Relaxed crystal structures

TaOsP (F-43m), relaxed in r2SCAN:
{"group": "F-43m", "cell": {"a": 5.736}, "sites": [["Ta", "4a", 0, 0, 0], ["Os", "4b", 0.5, 0.5, 0.5], ["P", "4c", 0.25, 0.25, 0.25]]}

Ta2P (P63/mmc), relaxed in r2SCAN:
{"group": "P6_3/mmc", "cell": {"a": 3.144, "c": 11.747}, "sites": [["Ta", "4f", "1/3", "2/3", 0.6031], ["P", "2c", "1/3", "2/3", 0.25]]}

HfTaP2 (P63/mmc), relaxed in r2SCAN:
{"group": "P6_3/mmc", "cell": {"a": 3.555, "c": 12.324}, "sites": [["Hf", "2a", 0, 0, 0], ["Ta", "2d", "1/3", "2/3", 0.75], ["P", "4f", "1/3", "2/3", 0.1291]]}

HfTaP2 (Imm2), relaxed in r2SCAN:
{"group": "Imm2", "cell": {"a": 3.376, "b": 3.394, "c": 11.794}, "sites": [["Ta", "2a", 0, 0, 0], ["Hf", "2b", 0, 0.5, 0.2471], ["P", "2a", 0, 0, 0.4169], ["P", "2b", 0, 0.5, 0.6575]]}

HfTaPS (Imm2), relaxed in r2SCAN:
{"group": "Imm2", "cell": {"a": 3.328, "b": 3.378, "c": 11.696}, "sites": [["Ta", "2a", 0, 0, 0], ["Hf", "2b", 0, 0.5, 0.2506], ["P", "2a", 0, 0, 0.4188], ["S", "2b", 0, 0.5, 0.6642]]}

LuTaP2 (P63/mmc), relaxed in r2SCAN:
{"group": "P6_3/mmc", "cell": {"a": 3.625, "c": 12.601}, "sites": [["Lu", "2a", 0, 0, 0], ["Ta", "2d", "1/3", "2/3", 0.75], ["P", "4f", "1/3", "2/3", 0.1348]]}

LiHf2Ta3P6 (P63/mcm), relaxed in r2SCAN:
{"group": "P6_3/mcm", "cell": {"a": 6.121, "c": 12.313}, "sites": [["Li", "2b", 0, 0, 0], ["Hf", "4d", "1/3", "2/3", 0], ["Ta", "6g", 0.6649, 0, 0.25], ["P", "12k", 0.329, 0, 0.1283]]}

LuTaP2 (P63/mmc), relaxed in r2SCAN:
{"group": "P6_3/mmc", "cell": {"a": 3.598, "c": 13.141}, "sites": [["Lu", "2a", 0, 0, 0], ["Ta", "2b", 0, 0, 0.25], ["P", "4f", "1/3", "2/3", 0.1357]]}
